Relaxed structures: Al0.6875Ga0.3125N/AlN on GaN(0001)

Each layer is strained to the substrate's lattice, and an alloy is one quasirandom cell.

A superlattice of the two layers (Al41Ga7N48), relaxed in r2SCAN:
96
Lattice="6.364 0 0 -3.182 5.5114 0 0 0 29.667" pbc="T T T"
N 1.59 0.916 0.677
N 4.773 0.959 0.667
N -0.039 3.655 0.66
N 3.22 3.655 0.659
Al 0.003 1.839 1.233
Al 3.178 1.838 1.232
Al -1.591 4.594 1.241
Ga 1.59 4.589 1.236
N 0.035 1.859 3.138
N 3.146 1.858 3.134
N -1.591 4.593 3.154
N 1.59 4.553 3.194
Al 1.592 0.918 3.713
Ga 4.771 0.925 3.729
Al -0.007 3.673 3.727
Al 3.188 3.671 3.723
N 1.593 0.918 5.622
N -0.003 3.674 5.632
N 3.184 3.672 5.625
N 4.771 0.92 5.691
Al 0.007 1.838 6.187
Al 3.175 1.842 6.196
Al -1.594 4.593 6.184
Al 1.594 4.584 6.194
N 0.006 1.837 8.081
N 3.176 1.877 8.099
N -1.627 4.575 8.088
N 1.626 4.569 8.104
Ga 1.592 0.915 8.711
Ga 4.772 0.921 8.699
Ga -0.005 3.675 8.701
Al 3.187 3.673 8.699
N 3.222 3.654 10.611
N 1.592 0.915 10.691
N 4.774 0.959 10.674
N -0.037 3.655 10.669
Al 0.005 1.838 11.229
Al 3.179 1.844 11.219
Al -1.596 4.59 11.228
Ga 1.598 4.586 11.219
N 0.036 1.859 13.13
N 3.146 1.863 13.123
N -1.594 4.591 13.143
N 1.594 4.551 13.181
Al 1.592 0.918 13.702
Ga 4.772 0.926 13.715
Al -0.006 3.672 13.713
Al 3.188 3.672 13.719
N 1.592 0.919 15.612
N -0.003 3.673 15.619
N 3.185 3.672 15.622
N 4.773 0.921 15.675
Al 0.007 1.84 16.184
Al 3.176 1.84 16.186
Al -1.59 4.594 16.175
Al 1.591 4.586 16.179
N 0.004 1.839 18.082
N 3.178 1.838 18.084
N -1.591 4.594 18.077
N 1.591 4.589 18.079
Al 1.591 0.918 18.635
Al 4.774 0.918 18.626
Al 0 3.675 18.632
Al 3.182 3.675 18.632
N 1.591 0.918 20.533
N 4.773 0.919 20.527
N 0 3.675 20.531
N 3.183 3.675 20.531
Al -0.001 1.837 21.08
Al 3.183 1.837 21.081
Al -1.591 4.593 21.083
Al 1.591 4.593 21.081
N -0.001 1.837 22.979
N 3.183 1.837 22.98
N -1.591 4.593 22.981
N 1.591 4.593 22.98
Al 1.591 0.919 23.529
Al 4.773 0.919 23.532
Al 0 3.674 23.531
Al 3.182 3.674 23.532
N 1.591 0.92 25.427
N 4.773 0.918 25.432
N 0.001 3.674 25.431
N 3.181 3.674 25.432
Al 0.001 1.837 25.982
Al 3.181 1.837 25.982
Al -1.591 4.595 25.979
Al 1.591 4.593 25.986
N 0.002 1.836 27.881
N 3.18 1.835 27.881
N -1.591 4.596 27.876
N 1.59 4.593 27.888
Al 1.591 0.917 28.437
Al 4.773 0.922 28.434
Al -0.005 3.673 28.43
Al 3.186 3.674 28.431

A superlattice of the two layers (Al42Ga6N48), relaxed in r2SCAN:
96
Lattice="6.364 0 0 -3.182 5.5114 0 0 0 29.667" pbc="T T T"
N 0.035 1.858 0.66
N 3.146 1.857 0.656
N -1.591 4.593 0.675
N 1.59 4.551 0.656
Al 1.592 0.917 1.232
Ga 4.771 0.917 1.237
Al 0 3.676 1.233
Al 3.182 3.675 1.229
N 1.593 0.918 3.139
N 0.001 3.677 3.142
N 3.181 3.674 3.135
N 4.771 0.917 3.201
Al 0.006 1.839 3.697
Al 3.175 1.843 3.707
Al -1.594 4.592 3.694
Al 1.594 4.585 3.711
N 0.005 1.837 5.593
N 3.177 1.878 5.612
N -1.627 4.575 5.601
N 1.626 4.57 5.621
Ga 1.592 0.915 6.223
Ga 4.772 0.922 6.214
Ga -0.005 3.675 6.216
Al 3.187 3.673 6.215
N 3.223 3.654 8.128
N 1.592 0.915 8.205
N 4.774 0.959 8.191
N -0.037 3.655 8.186
Al 0.005 1.838 8.746
Al 3.179 1.844 8.736
Al -1.595 4.591 8.745
Ga 1.598 4.586 8.736
N 0.036 1.859 10.649
N 3.146 1.863 10.643
N -1.594 4.592 10.663
N 1.594 4.552 10.7
Al 1.592 0.919 11.224
Ga 4.772 0.926 11.235
Al -0.006 3.673 11.233
Al 3.188 3.672 11.24
N 1.592 0.919 13.135
N -0.003 3.673 13.141
N 3.185 3.672 13.145
N 4.773 0.921 13.2
Al 0.006 1.84 13.709
Al 3.176 1.839 13.712
Al -1.59 4.594 13.7
Al 1.591 4.586 13.705
N 0.004 1.839 15.61
N 3.178 1.839 15.611
N -1.591 4.594 15.604
N 1.591 4.589 15.607
Al 1.591 0.918 16.164
Al 4.773 0.918 16.154
Al 0 3.675 16.161
Al 3.182 3.675 16.162
N 1.591 0.918 18.064
N 4.773 0.919 18.058
N -0.001 3.675 18.062
N 3.183 3.675 18.062
Al -0.001 1.837 18.614
Al 3.183 1.837 18.613
Al -1.591 4.593 18.616
Al 1.591 4.594 18.613
N 0 1.837 20.515
N 3.182 1.837 20.515
N -1.591 4.593 20.517
N 1.591 4.593 20.515
Al 1.591 0.919 21.068
Al 4.773 0.919 21.068
Al 0 3.674 21.068
Al 3.181 3.674 21.068
N 1.591 0.919 22.969
N 4.773 0.919 22.969
N 0 3.674 22.969
N 3.181 3.674 22.969
Al 0 1.837 23.521
Al 3.182 1.837 23.522
Al -1.591 4.593 23.519
Al 1.591 4.593 23.521
N -0.001 1.837 25.422
N 3.182 1.837 25.423
N -1.591 4.593 25.419
N 1.591 4.593 25.422
Al 1.59 0.917 25.973
Al 4.773 0.919 25.977
Al -0.002 3.675 25.972
Al 3.183 3.675 25.972
N 1.59 0.916 27.873
N 4.773 0.918 27.88
N -0.003 3.675 27.873
N 3.184 3.676 27.873
Al 0.003 1.839 28.427
Al 3.179 1.839 28.425
Al -1.591 4.593 28.433
Al 1.59 4.589 28.424
